Relaxed structures: amorphous SiO2/HfO2 with an oxide layer of 50% Al and 50% Li

Each slab has the added oxide between SiO2 below and HfO2 above. Learned potentials melted, quenched and relaxed it. DFT then relaxed only its middle, for up to 12 steps.

A slab (Al4Hf24Li4O104Si24), relaxed in r2SCAN:
160
Lattice="10.5 0 0 0 10.5 0 0 0 28" pbc="T T F"
O 2.996 5.014 5.107
O 5.246 6.572 5.448
O 5.366 3.873 5.508
Si 4.455 5.193 5.81
O 7.318 8.254 6.043
O 0.257 4.085 6.072
O 7.016 1.911 6.247
Si 1.819 4.564 6.175
O 10.146 8.079 6.396
Si 5.887 7.631 6.533
O 3.101 0.407 6.628
O 2.465 3.141 6.696
Si 5.922 2.995 6.768
O 1.563 6.036 6.838
O 4.772 8.794 6.785
Si 8.675 8.676 6.88
O 8.685 10.321 6.929
O 2.119 8.527 7.214
Si 8.118 1.306 7.281
Si 0.922 7.451 7.277
Si 3.167 1.871 7.376
O 9.255 2.443 7.392
Si 3.418 9.474 7.361
O 4.739 2.2 7.524
Si 10.026 3.853 7.525
O 4.248 5.209 7.468
O 6.521 4.073 7.859
O 9.201 5.213 7.925
O 6.17 6.789 7.906
O 8.483 7.932 8.306
Si 5.619 5.339 8.378
O 7.323 1.287 8.695
O 0.644 3.569 8.679
O 2.486 1.594 8.832
Si 9.276 6.598 8.824
O 0.328 7.123 8.771
O 3.622 9.763 8.964
Si 1.827 2.897 9.572
O 3.084 3.878 9.881
O 5.334 5.198 9.969
Si 7.012 0.747 10.158
O 8.959 6.379 10.424
O 5.654 10.37 10.358
O 8.388 0.004 10.533
Si 4.06 9.964 10.489
Si 4.196 4.431 10.931
O 6.851 2.123 10.973
O 1.24 2.435 10.998
O 3.136 0.607 11.245
O 3.793 8.592 11.277
Li 4.862 6.96 11.421
O 0.484 0.031 11.502
Si 1.68 1.067 11.786
O 9.37 8.635 11.831
Si 9.399 10.23 11.766
O 3.629 5.532 11.895
Si 8.867 7.128 11.896
O 4.808 3.267 11.97
O 7.296 6.999 12.322
Si 6.101 2.33 12.374
Li 1.927 5.552 12.511
O 8.869 0.555 13.019
O 5.826 0.813 12.97
Al 3.321 8.323 12.989
O 9.84 6.592 13.113
O 1.859 7.329 13.238
O 4.908 7.63 13.322
O 1.696 1.572 13.363
O 7.156 3.056 13.364
Si 6.458 7.5 13.669
Li 3.961 3.978 13.789
O 2.932 9.807 13.754
Al 8.411 1.912 13.971
O 1.84 4.083 13.997
O 7.075 9.006 13.971
O 9.833 2.914 14.063
Si 0.484 7.33 14.122
Si 0.916 2.761 14.261
Si 6.369 10.449 14.263
Li 7.494 4.635 14.426
O 6.657 6.301 14.737
O 4.316 2.293 14.856
O 0.197 8.614 15.036
Hf 3.064 0.653 15.094
O 7.254 1.056 15.132
O 3.941 5.415 15.197
O 0.731 6.093 15.2
O 5.109 10.021 15.186
Al 2.256 5.143 15.399
O 1.212 2.184 15.737
O 6.819 4.039 16.148
Hf 5.552 2.43 16.434
Hf 5.544 5.745 16.42
O 1.949 10.291 16.55
O 9.137 7.361 16.845
O 3.884 7.686 16.855
O 4.253 0.764 17.031
O 9.599 3.804 16.971
O 6.357 7.583 16.956
O 9.791 0.6 17.072
O 1.756 4.716 17.059
Hf 10.379 5.768 17.12
Hf 0.256 9.174 17.085
Hf 5.168 9.217 17.104
Al 0.1 2.253 17.263
O 4.566 3.942 17.251
O 1.079 7.269 17.637
O 6.973 2.088 17.983
O 6.866 9.627 18.143
O 1.549 2.244 18.305
Hf 7.983 3.896 18.295
O 6.864 5.589 18.282
Hf 7.853 7.497 18.335
Hf 8.27 0.521 18.475
Hf 2.728 0.567 18.46
Hf 2.996 3.881 18.489
Hf 2.797 7.652 18.513
O 9.3 9.172 18.829
O 1.528 9.404 18.759
O 9.353 5.694 18.892
O 4.108 9.308 18.898
O 9.353 2.293 18.956
O 3.668 5.797 18.953
O 3.987 2.204 19.059
O 2.847 0.516 20.586
O 8.098 0.516 20.575
O 2.848 3.995 20.584
O 8.099 3.994 20.576
O 2.86 7.505 20.581
O 8.111 7.505 20.571
O 0.128 0.507 20.782
O 5.376 0.507 20.781
O 0.128 4 20.782
O 5.377 4 20.78
O 0.139 7.503 20.772
O 5.387 7.504 20.769
Hf 4.26 2.254 21.072
Hf 9.511 2.253 21.065
Hf 4.272 5.753 21.063
Hf 9.524 5.751 21.058
Hf 4.271 9.254 21.065
Hf 9.524 9.254 21.057
Hf 1.602 0.504 22.172
Hf 6.855 0.505 22.164
Hf 1.603 4 22.172
Hf 6.855 4 22.164
Hf 1.609 7.502 22.165
Hf 6.861 7.503 22.157
O 8.148 2.255 22.544
O 2.906 5.752 22.535
O 8.156 5.752 22.527
O 2.905 9.256 22.537
O 8.156 9.256 22.526
O 0.454 2.253 22.595
O 2.898 2.256 22.553
O 5.707 2.255 22.593
O 0.465 5.756 22.589
O 5.716 5.758 22.585
O 0.464 9.25 22.588
O 5.717 9.251 22.587

A slab (Al4Hf24Li4O104Si24), relaxed in r2SCAN:
160
Lattice="10.5 0 0 0 10.5 0 0 0 28" pbc="T T F"
O 10.183 8.895 5.218
O 0.717 1.18 5.441
O 9.416 6.224 5.489
O 10.373 3.712 5.567
O 7.665 4.291 5.838
O 4.187 0.811 5.936
Si 0.645 10.102 5.913
O 5.076 3.48 5.981
Si 9.2 7.764 5.984
O 7.568 8.087 6.037
O 2.51 2.918 6.117
Si 9.216 4.729 6.143
O 2.205 9.547 6.069
Si 0.905 2.618 6.243
O 4.89 8.663 6.391
Si 3.995 2.358 6.51
O 5.842 6.102 6.548
Si 6.223 4.49 6.586
Si 3.746 9.859 6.609
Si 6.169 7.696 6.846
O 10.27 10.38 7.246
O 9.73 7.758 7.518
O 9.373 4.705 7.773
O 0.59 2.769 7.863
O 4.166 2.169 8.13
O 6.368 3.982 8.114
O 3.679 10.112 8.229
Si 9.988 9.17 8.26
O 6.127 0.39 8.411
O 6.428 7.874 8.47
Si 10.389 3.931 8.785
Si 4.596 0.791 8.892
O 0.977 9.071 8.88
O 8.571 9.499 8.937
O 1.09 5.007 9.109
O 3.732 4.532 9.186
Si 7.406 0.124 9.431
Si 5.339 4.234 9.383
O 2.697 7.079 9.359
Si 2.506 5.471 9.763
Si 6.75 6.948 9.827
O 7.88 1.624 9.911
O 5.81 5.654 9.935
Si 1.859 8.312 9.981
O 8.288 6.617 10.054
O 10.04 3.316 10.246
O 4.194 0.95 10.439
O 5.749 3.071 10.453
O 1.549 1.439 10.693
O 2.689 9.457 10.715
O 6.765 9.995 10.754
Li 8.854 5.097 10.925
Li 9.369 7.807 10.853
Si 7.101 2.453 11.131
O 0.807 7.753 11.146
Si 2.806 0.509 11.162
O 6.131 7.641 11.203
Si 0.458 2.45 11.404
O 2.467 5.544 11.353
O 7.806 3.832 11.813
Si 6.835 8.901 11.918
O 1.261 3.542 12.242
Li 4.099 6.644 12.226
O 9.937 1.563 12.258
O 8.415 8.631 12.268
O 7.085 1.507 12.422
Si 1.355 7.557 12.709
O 2.916 0.531 12.776
Si 2.048 4.782 13.015
O 2.831 8.073 13.048
O 5.994 9.248 13.248
O 3.663 5.024 13.255
O 0.984 6.105 13.262
Al 8.595 1.442 13.354
Si 7.708 4.09 13.463
O 0.557 8.804 13.506
Al 9.321 8.995 13.706
O 8.48 5.473 13.777
O 6.221 4.121 14.062
O 5.359 6.869 14.19
Hf 2.394 9.855 14.209
O 8.399 2.89 14.313
Al 4.898 5.192 14.427
O 8.691 10.491 14.353
Si 5.464 8.41 14.543
O 1.811 4.167 14.6
O 8.932 8.078 15.132
O 4.113 9.174 15.131
O 1.196 0.521 15.248
Li 6.778 2.831 15.556
Hf 8.666 6.192 15.603
O 6.418 8.743 15.821
O 4.344 4.672 15.992
Hf 8.261 9.807 16.334
Hf 2.251 4.524 16.405
O 10.135 5.441 16.63
O 7.02 5.867 16.618
O 8.919 1.313 16.72
O 2.494 6.466 16.661
O 3.476 0.592 16.759
Hf 0.398 1.135 16.932
O 6.663 0.383 16.988
O 10.227 9.636 17.032
Hf 4.97 9.829 17.104
O 0.885 3.12 17.291
O 6.286 3.037 17.446
Al 5.035 4.222 17.551
O 8.24 8.169 17.848
O 3.478 3.431 17.916
O 4.77 8.084 18.103
Hf 7.537 1.771 18.349
Hf 10.173 4.514 18.398
Hf 6.811 6.768 18.371
Hf 2.873 7.119 18.441
Hf 3.237 1.556 18.46
O 1.437 0.696 18.735
O 8.903 3.069 18.693
O 1.424 8.35 18.713
O 5.148 5.513 18.789
Hf 9.983 8.824 18.785
O 4.875 0.428 18.925
O 1.5 5.46 18.939
O 8.647 0.01 19.004
O 8.491 5.718 18.962
O 3.263 1.682 20.568
O 6.762 1.68 20.568
O 10.268 1.684 20.57
O 3.261 6.932 20.566
O 6.765 6.928 20.564
O 10.273 6.934 20.567
O 3.259 4.404 20.765
O 6.761 4.402 20.761
O 10.263 4.405 20.761
O 3.264 9.655 20.768
O 6.763 9.652 20.762
O 10.265 9.655 20.766
Hf 5.01 5.516 21.047
Hf 8.511 5.517 21.049
Hf 1.514 0.27 21.054
Hf 5.012 0.268 21.053
Hf 8.512 0.267 21.053
Hf 1.512 5.521 21.05
Hf 3.259 2.932 22.153
Hf 6.759 2.93 22.153
Hf 10.262 2.934 22.154
Hf 3.263 8.181 22.153
Hf 6.763 8.178 22.151
Hf 10.265 8.183 22.155
O 1.512 1.64 22.526
O 5.011 1.635 22.526
O 8.508 1.635 22.524
O 1.512 6.888 22.527
O 5.014 6.883 22.52
O 8.513 6.885 22.52
O 1.508 4.082 22.58
O 5.011 4.076 22.574
O 8.511 4.078 22.576
O 1.515 9.33 22.583
O 5.014 9.325 22.578
O 8.511 9.327 22.579

A slab (Al4Hf24Li4O104Si24), relaxed in r2SCAN:
160
Lattice="10.5 0 0 0 10.5 0 0 0 28" pbc="T T F"
O 1.71 0.561 5.237
O 2.025 3.406 5.365
O 2.77 6.049 5.627
O 9.518 6.581 5.617
O 8.828 3.955 5.676
O 4.935 7.755 5.74
O 2.35 8.626 5.745
O 10.242 9.147 5.711
Si 1.447 2 5.958
O 10.325 1.927 6.081
Si 1.227 9.735 6.08
O 7.623 1.511 6.186
Si 3.375 7.465 6.195
Si 2.111 4.739 6.341
O 7.717 8.217 6.292
Si 9.323 7.994 6.399
Si 8.882 2.516 6.453
Si 9.522 5.212 6.46
Si 6.15 8.318 6.712
O 0.576 4.932 6.839
O 5.924 9.937 6.804
Si 6.875 0.625 7.352
O 2.175 1.933 7.415
O 3.033 4.495 7.636
O 1.116 10.161 7.67
O 8.635 5.38 7.827
O 3.365 7.484 7.821
O 9.944 7.774 7.905
O 8.842 2.826 8.051
O 5.944 7.46 8.091
O 8.086 10.448 8.197
O 5.98 1.523 8.344
Si 1.67 0.915 8.568
Si 8.258 4.146 8.802
Si 4.543 7.228 8.91
O 6.67 3.954 9.026
O 0.12 1.284 9.144
Si 3.416 4.51 9.199
Si 9.274 0.38 9.336
Si 5.736 2.704 9.406
O 4.208 3.132 9.514
O 4.448 5.713 9.463
Si 9.923 7.912 9.51
O 2.691 0.423 9.652
O 9.71 9.45 9.89
O 4.28 8.339 10.001
Li 2.399 8.864 10.037
O 8.695 7.019 10.128
Li 4.273 10.151 10.101
O 9.025 4.17 10.198
O 2.15 4.626 10.216
O 0.745 7.515 10.384
O 8.527 1.034 10.646
O 6.212 2.168 10.861
Si 7.551 1.742 11.65
Si 8.565 6.986 11.736
Si 9.341 4.126 11.758
Si 1.766 4.637 11.792
O 0.388 3.77 12.007
O 2.256 8.58 11.997
O 7.045 7.273 12.159
Si 0.865 7.645 12.157
O 4.579 9.699 12.245
O 9.699 7.989 12.318
O 8.282 3.03 12.417
O 8.954 5.543 12.403
O 1.456 6.107 12.424
O 4.443 6.948 12.412
O 3.008 3.997 12.602
Si 3.729 8.391 12.652
O 6.055 4.836 12.813
Si 5.875 6.438 12.93
O 6.931 1.103 13.001
O 4.565 1.916 13.147
Al 5.322 0.358 13.24
Si 3.523 2.992 13.751
O 0.858 8.015 13.924
Hf 6.471 3.309 14.005
O 3.557 8.284 14.348
O 2.291 2.368 14.546
O 6.078 6.887 14.507
O 4.625 3.63 14.845
O 5.531 10.051 14.768
O 8.546 10.205 14.827
O 7.55 4.491 15.148
Hf 2.08 6.913 15.18
Hf 10.046 9.02 15.199
Li 2.322 0.629 15.262
O 1.85 5.003 15.25
Al 7.452 6.223 15.43
Al 7.044 0.085 15.566
O 8.695 7.448 15.697
O 6.646 1.85 15.793
O 0.693 0.015 15.856
Hf 4.998 8.377 16.006
Hf 2.066 3.384 16.373
O 0.801 7.647 16.48
O 3.617 6.837 16.591
Li 7.957 3.341 16.735
O 3.266 1.529 16.766
O 0.231 2.601 16.773
O 6.744 9.309 16.804
O 6.729 6.736 16.998
Hf 5.125 2.529 17.103
Al 7.997 8.149 17.289
O 3.977 9.442 17.253
O 3.788 4.039 17.354
O 9.404 9.373 17.404
Hf 0.07 0.674 17.691
O 6.387 3.87 17.744
O 8.823 4.68 18.042
O 1.489 4.575 18.065
Hf 3.333 5.759 18.302
Hf 3.243 0.336 18.424
Hf 0.257 8.067 18.395
Hf 10.322 3.593 18.525
O 1.347 9.738 18.476
Hf 7.03 5.488 18.57
O 9.175 1.79 18.713
O 8.689 7.239 18.746
O 4.979 1.441 18.765
O 1.598 1.684 18.845
O 1.813 6.97 18.938
O 5.153 6.293 18.971
O 3.46 3.172 20.523
O 6.961 3.179 20.529
O 10.454 3.175 20.517
O 3.469 8.42 20.518
O 6.976 8.427 20.522
O 10.459 8.421 20.514
O 3.467 0.645 20.71
O 6.965 0.649 20.718
O 10.462 0.648 20.707
O 3.466 5.893 20.719
O 6.964 5.899 20.725
O 10.464 5.893 20.715
Hf 1.713 1.76 20.996
Hf 5.216 1.763 21.009
Hf 8.713 1.767 21.002
Hf 1.714 7.006 21
Hf 5.216 7.011 21.008
Hf 8.718 7.014 21.004
Hf 3.461 4.422 22.111
Hf 6.962 4.429 22.115
Hf 10.461 4.423 22.107
Hf 3.467 9.674 22.101
Hf 6.97 9.677 22.107
Hf 10.465 9.675 22.097
O 1.716 0.32 22.522
O 5.215 0.32 22.531
O 8.718 0.326 22.529
O 1.706 3.126 22.472
O 5.208 3.129 22.485
O 8.714 3.134 22.48
O 1.712 5.569 22.534
O 5.21 5.572 22.539
O 8.715 5.577 22.536
O 1.715 8.379 22.467
O 5.22 8.379 22.477
O 8.725 8.383 22.479

A slab (Al4Hf24Li4O104Si24), relaxed in r2SCAN:
160
Lattice="10.5 0 0 0 10.5 0 0 0 28" pbc="T T F"
O 8.546 9.016 5.146
O 9.991 1.163 5.343
O 8.214 6.169 5.376
O 1.482 3.083 5.772
O 9.409 3.753 5.789
Si 7.879 7.685 5.91
Si 9.007 10.452 5.898
O 6.736 4.058 5.972
O 7.59 0.715 6.115
Si 10.462 2.546 6.132
O 2.165 5.665 6.055
O 6.249 7.796 6.065
Si 8.198 4.75 6.219
O 4.088 3.887 6.392
O 3.49 7.952 6.359
Si 2.477 4.132 6.54
O 5.176 10.099 6.581
Si 4.969 8.501 6.803
Si 5.566 3.624 7.02
Si 2.273 7.023 6.953
O 0.841 7.789 7.002
Si 6.334 0.602 7.133
O 9.816 9.944 7.223
O 5.664 2.043 7.333
O 8.616 7.689 7.347
O 10.492 2.224 7.715
Si 10.016 8.405 7.724
O 8.33 4.993 7.836
O 2.137 4.033 8.125
O 5.89 4.426 8.419
O 4.992 8.235 8.392
O 6.987 0.029 8.498
O 2.608 6.528 8.478
Si 7.31 4.896 9.1
Si 0.108 1.615 9.19
Si 2.274 5.17 9.252
O 10.243 8.075 9.279
O 0.985 0.276 9.372
O 9.083 1.334 9.615
O 2.644 8.928 9.728
Si 7.845 0.332 9.826
Si 4.266 8.682 9.802
O 7.232 6.272 9.964
O 0.834 2.616 10.222
O 7.836 3.756 10.172
O 3.49 4.716 10.168
O 0.923 5.201 10.19
O 8.418 9.462 10.424
O 4.828 10.045 10.451
Si 1.717 9.948 10.57
O 4.41 7.346 10.706
Si 9.683 8.525 10.717
O 6.957 0.984 10.982
Si 0.76 3.902 11.173
O 0.492 9.198 11.439
Al 4.285 0.83 11.545
O 4.182 2.598 11.5
Si 7.596 6.576 11.532
Si 3.623 4.077 11.645
O 9.027 7.361 11.639
O 2.547 0.312 11.662
Si 8.254 3.761 11.752
O 9.871 3.755 11.977
O 2.028 3.982 12.226
Si 4.76 6.877 12.192
O 7.804 5.188 12.294
O 4.447 5.277 12.416
O 6.366 7.227 12.358
Si 6.996 1.073 12.597
O 7.528 2.671 12.743
O 5.423 0.893 12.976
O 3.946 7.756 13.246
O 7.97 0.141 13.458
Li 1.876 0.52 13.521
Li 1.49 3.764 14.245
Li 0.739 8.636 14.174
O 3.667 10.151 14.449
O 5.172 3.317 14.532
O 2.273 2.03 14.589
Si 3.759 8.555 14.671
O 0.402 0.051 14.774
Hf 4.338 1.573 14.934
O 7.689 5.108 14.89
Hf 7.079 3.211 15.148
O 8.845 2.203 15.186
Li 6.317 6.432 15.204
O 2.306 8.1 15.216
Hf 8.975 0.314 15.253
O 0.399 4.874 15.403
O 10.118 7.781 15.482
O 5.111 8.114 15.533
Hf 9.3 5.965 15.648
O 6.169 1.278 15.834
Hf 1.432 1.27 16.297
O 7.839 9.807 16.723
O 3.472 1.634 16.815
O 7.504 6.949 16.816
Hf 1.044 8.216 16.935
O 6.993 3.322 17.093
O 2.092 9.954 17.05
O 10.093 0.567 17.233
O 1.453 3.146 17.191
Al 0.934 4.827 17.183
O 1.877 6.39 17.18
Hf 6.194 8.604 17.206
Al 6.241 1.439 17.646
O 9.8 5.514 17.599
O 5.293 10.355 17.859
O 4.491 4.935 18.041
Al 6.027 4.097 18.289
O 4.582 7.991 18.271
O 9.904 8.274 18.266
Hf 3.178 3.001 18.483
Hf 8.845 10.119 18.497
O 5.154 2.539 18.563
Hf 3.32 6.474 18.618
Hf 8.474 6.683 18.605
Hf 3.429 9.996 18.565
O 7.482 1.066 18.891
O 2.063 4.756 19.043
O 2.175 8.317 18.996
O 7.369 8.427 19.017
O 2.373 1.238 19.095
O 7.188 5.124 19.087
O 3.375 3.084 20.694
O 8.625 3.086 20.701
O 3.377 6.583 20.693
O 8.628 6.582 20.7
O 3.376 10.08 20.692
O 8.628 10.082 20.701
O 0.847 3.087 20.889
O 6.1 3.089 20.892
O 0.85 6.586 20.891
O 6.101 6.589 20.894
O 0.848 10.088 20.892
O 6.1 10.09 20.892
Hf 1.963 1.338 21.177
Hf 7.215 1.338 21.184
Hf 1.964 4.837 21.177
Hf 7.215 4.838 21.186
Hf 1.965 8.337 21.178
Hf 7.216 8.338 21.185
Hf 4.628 3.087 22.278
Hf 9.88 3.087 22.283
Hf 4.628 6.587 22.279
Hf 9.88 6.586 22.283
Hf 4.627 10.086 22.278
Hf 9.88 10.087 22.284
O 3.333 1.335 22.648
O 3.335 4.838 22.649
O 0.526 1.338 22.705
O 5.774 1.337 22.706
O 8.584 1.338 22.657
O 0.528 4.836 22.704
O 5.775 4.837 22.706
O 8.585 4.839 22.659
O 0.527 8.338 22.704
O 3.334 8.335 22.65
O 5.774 8.339 22.705
O 8.586 8.334 22.658

A slab (Al4Hf24Li4O104Si24), relaxed in r2SCAN:
160
Lattice="10.5 0 0 0 10.5 0 0 0 28" pbc="T T F"
O 1.194 2.421 5.171
O 9.444 0.815 5.531
O 3.773 2.955 5.596
O 1.853 4.984 5.554
O 1.628 7.661 5.649
O 5.391 8.342 5.805
O 7.312 9.922 5.83
O 5.031 0.62 5.945
Si 2.246 3.444 5.889
O 3.962 6.274 5.875
O 1.341 10.381 5.95
Si 0.433 1.247 5.993
O 9.752 8.802 6.119
Si 2.404 6.354 6.244
O 6.418 5.698 6.376
Si 0.856 8.887 6.387
Si 5.823 9.786 6.418
Si 8.786 10.09 6.382
Si 4.861 2.137 6.503
O 6.269 3.005 6.515
Si 5.295 6.881 6.519
Si 6.443 4.4 7.368
O 0.125 1.775 7.496
O 2.088 3.343 7.488
O 2.34 6.485 7.873
O 1.108 8.76 7.985
O 5.719 9.681 8.047
O 8.699 10.322 7.998
O 4.353 1.982 8.054
O 5.27 7.155 8.12
O 5.158 4.375 8.364
O 7.704 4.504 8.399
Si 0.986 2.712 8.476
Si 1.553 7.498 8.886
Si 5.941 8.342 8.976
O 0.121 3.906 9.123
O 7.553 8.246 9.233
Si 8.713 9.354 9.272
Si 3.611 1.593 9.449
O 0.249 6.663 9.364
O 2.002 1.941 9.483
O 3.649 0.04 9.868
Si 4.908 4.095 9.981
Si 7.826 4.135 9.979
Si 0.001 5.222 10.081
O 2.496 8.121 10.057
O 8.336 2.671 10.331
O 4.549 2.548 10.378
O 5.137 8.475 10.355
O 9.679 9.466 10.426
O 6.363 4.495 10.644
O 3.618 4.882 10.575
O 8.934 5.226 10.573
Si 3.66 9.13 10.686
O 1.054 5.128 11.273
Li 0.451 10.039 11.573
Si 2.52 4.59 11.782
O 0.316 1.344 11.866
Hf 8.99 2.069 12.15
O 3.484 9.376 12.244
O 2.347 3.108 12.316
Li 8.11 5.49 12.373
O 7.587 0.721 12.529
O 8.344 3.768 13.013
O 2.966 5.551 13.003
Al 1.295 2.04 13.235
O 0.979 9.34 13.266
O 8.221 6.989 13.452
Al 2.638 9.765 13.704
O 6.443 9.046 13.764
Si 7.527 10.287 13.826
O 8.964 9.523 13.882
O 10.16 2.338 13.995
O 2.347 0.957 14.245
Si 6.914 7.573 14.239
O 5.823 6.403 14.274
Si 3.066 5.054 14.539
Si 10.442 9.431 14.487
Hf 8.957 3.696 14.934
O 4.495 4.339 14.869
O 1.924 3.983 14.963
Al 9.199 6.955 14.951
O 9.772 5.373 15.091
O 7.386 0.662 15.173
O 0.049 7.998 15.303
Si 5.789 5.159 15.368
O 2.768 9.185 15.401
O 0.138 0.124 15.546
O 7.092 4.219 15.525
O 2.9 6.337 15.495
O 7.662 7.614 15.74
Li 9.201 1.111 15.984
Hf 2.013 0.389 16.375
O 10.25 2.986 16.622
Hf 1.909 7.586 16.663
O 5.638 5.847 16.828
O 5.307 2.168 16.92
Hf 1.514 4.032 16.92
O 5.755 9.211 16.977
Hf 6.618 0.643 17.101
O 2.345 2.214 17.225
O 0.772 5.959 17.158
O 1.138 9.334 17.427
O 8.058 1.915 17.485
Al 7.171 8.143 17.493
Li 6.935 3.714 17.618
O 8.142 9.725 17.705
O 3.387 0.215 17.963
O 3.249 4.38 18.029
O 8.621 7.349 18.132
O 3.369 7.525 18.098
Hf 4.127 2.364 18.392
O 8.516 4.334 18.528
Hf 4.622 5.76 18.502
Hf 4.494 9.211 18.549
Hf 9.934 9.276 18.545
Hf 9.57 2.594 18.555
Hf 9.804 5.857 18.602
O 0.019 0.691 18.95
O 5.702 0.542 19.016
O 0.572 4.031 18.978
O 5.572 4.015 19.03
O 5.927 7.583 18.957
O 0.464 7.582 19.131
O 4.521 2.335 20.657
O 9.771 2.337 20.656
O 4.52 5.838 20.656
O 9.77 5.838 20.655
O 4.52 9.336 20.655
O 9.77 9.339 20.654
O 1.799 2.329 20.852
O 7.048 2.331 20.853
O 1.798 5.828 20.852
O 7.049 5.829 20.854
O 1.798 9.329 20.852
O 7.048 9.329 20.851
Hf 0.685 0.58 21.141
Hf 5.935 0.579 21.139
Hf 0.686 4.079 21.14
Hf 5.936 4.081 21.141
Hf 0.686 7.58 21.138
Hf 5.936 7.58 21.14
Hf 3.271 2.329 22.242
Hf 8.522 2.33 22.242
Hf 3.271 5.829 22.241
Hf 8.522 5.83 22.24
Hf 3.272 9.328 22.24
Hf 8.522 9.329 22.241
O 4.567 0.581 22.612
O 9.817 0.584 22.614
O 4.566 4.084 22.613
O 9.817 4.085 22.61
O 4.567 7.584 22.613
O 9.817 7.585 22.611
O 2.126 0.579 22.666
O 7.376 0.579 22.665
O 2.126 4.078 22.666
O 7.376 4.079 22.669
O 2.126 7.578 22.664
O 7.377 7.579 22.665

A slab (Al4Hf24Li4O104Si24), relaxed in r2SCAN:
160
Lattice="10.5 0 0 0 10.5 0 0 0 28" pbc="T T F"
O 4.05 3.231 5.213
O 6.595 4.036 5.285
O 1.349 4.02 5.465
O 7.47 6.649 5.476
O 6.12 1.372 5.622
O 5.039 7.69 5.631
O 3.249 5.728 5.695
Si 5.555 2.891 5.797
O 6.96 9.418 5.832
Si 2.902 4.169 5.945
O 9.084 4.483 5.884
Si 7.578 5.099 6.049
Si 6.583 7.89 6.112
O 8.576 0.774 6.304
Si 0.034 3.964 6.449
Si 3.808 7.034 6.459
Si 7.029 0.372 6.558
O 2.605 8.134 6.569
O 0.008 2.388 6.837
O 0.534 10.145 6.801
Si 9.966 0.881 7.114
O 5.448 2.96 7.404
O 2.979 3.756 7.536
Si 1.488 8.949 7.455
O 0.316 5.029 7.641
O 6.995 5.216 7.585
O 6.71 7.757 7.736
O 4.504 6.445 7.833
O 0.514 7.755 8.011
O 6.599 0.377 8.183
Si 6.077 6.374 8.303
Si 4.164 3.02 8.361
O 2.411 9.719 8.541
O 9.461 0.794 8.643
Si 0.559 6.25 8.652
O 3.743 1.508 8.769
O 2.076 6.188 9.351
Si 2.631 0.539 9.461
Si 6.952 10.052 9.507
O 4.715 3.724 9.713
O 1.207 1.27 9.787
O 10.013 6.245 9.827
O 8.071 9.065 9.763
O 6.129 6.292 9.889
Si 10.245 0.552 10.054
Li 8.875 7.515 10.29
O 7.219 2.907 10.515
O 0.184 9.578 10.575
O 5.901 10.386 10.633
O 3.305 0.122 10.875
Si 5.696 3.324 10.951
Si 2.213 6.316 10.95
O 9.138 1.09 11.115
O 9.842 3.477 11.249
Si 5.415 6.184 11.347
O 3.803 6.344 11.335
Si 8.531 2.565 11.45
Si 4.713 0.477 11.577
O 5.009 2.07 11.738
O 1.483 5.096 11.718
O 1.734 7.716 11.685
O 5.736 4.657 11.884
Si 0.579 8.83 11.96
O 6.081 7.352 12.209
Si 0.124 4.44 12.305
O 9.7 8.094 12.473
O 9.411 5.489 12.634
O 7.93 2.571 12.953
O 4.712 10.254 13.007
O 1.093 9.844 13.095
Si 9.374 6.843 13.467
O 0.576 3.677 13.642
Li 3.438 7.725 13.626
Al 6.372 7.627 13.885
O 7.997 7.079 14.264
O 0.065 6.66 14.589
O 4.938 6.899 14.601
Hf 7.208 2.816 14.732
O 6.393 9.132 14.906
Li 9.004 10.379 14.916
O 5.37 1.929 15.05
Hf 1.362 10.444 14.986
Hf 4.676 10.428 14.964
O 0.021 1.338 15.122
O 3.066 9.05 15.084
Al 0.14 3.081 15.188
O 2.998 1.238 15.265
O 6.591 4.652 15.323
O 10.298 9.043 15.548
O 7.871 1.184 15.575
O 9.02 3.804 15.555
Al 5.13 5.608 15.714
O 3.851 4.416 15.776
Al 3.926 2.666 15.897
Si 10.431 7.503 15.959
O 1.109 3.449 16.671
Hf 8.078 5.008 16.836
Li 2.418 5.098 16.853
O 9.263 6.816 16.923
O 1.24 7.099 16.916
Hf 6.639 8.585 16.923
O 6.422 6.469 16.988
O 4.838 9.524 16.963
O 1.631 10.029 17.047
Hf 3.016 8.491 17.15
O 7.214 3.141 17.361
O 8.09 9.743 17.377
Hf 8.156 1.19 17.517
O 3.927 6.686 17.499
O 4.306 2.498 17.613
O 9.966 1.4 18.239
O 9.539 4.712 18.369
Hf 0.688 3.138 18.544
Hf 0.128 6.494 18.717
Hf 5.749 2.928 18.757
Hf 0.692 10.176 18.754
Hf 5.311 6.592 18.932
O 1.632 4.968 19.014
O 6.379 8.203 18.952
O 10.275 8.409 18.976
O 6.911 1.344 19.094
O 1.791 1.482 19.126
O 6.29 4.88 19.099
O 2.372 8.621 19.052
O 3.727 3.145 20.677
O 8.976 3.146 20.671
O 3.724 6.643 20.67
O 8.974 6.644 20.665
O 3.729 10.148 20.676
O 8.978 10.149 20.669
O 1.197 3.146 20.871
O 6.446 3.143 20.869
O 1.193 6.646 20.859
O 6.444 6.645 20.859
O 1.199 10.148 20.87
O 6.446 10.144 20.867
Hf 7.56 4.895 21.148
Hf 7.56 8.394 21.146
Hf 2.313 1.397 21.161
Hf 7.562 1.395 21.154
Hf 2.31 4.897 21.154
Hf 2.31 8.395 21.152
Hf 4.974 3.144 22.262
Hf 10.222 3.145 22.259
Hf 4.973 6.643 22.254
Hf 10.221 6.645 22.252
Hf 4.975 10.142 22.261
Hf 10.224 10.144 22.257
O 3.676 1.398 22.64
O 8.925 1.397 22.631
O 3.675 4.898 22.632
O 8.923 4.9 22.627
O 3.676 8.393 22.626
O 8.925 8.396 22.622
O 0.867 1.396 22.684
O 6.119 1.392 22.68
O 0.866 4.898 22.678
O 6.118 4.896 22.676
O 0.868 8.392 22.676
O 6.12 8.391 22.676
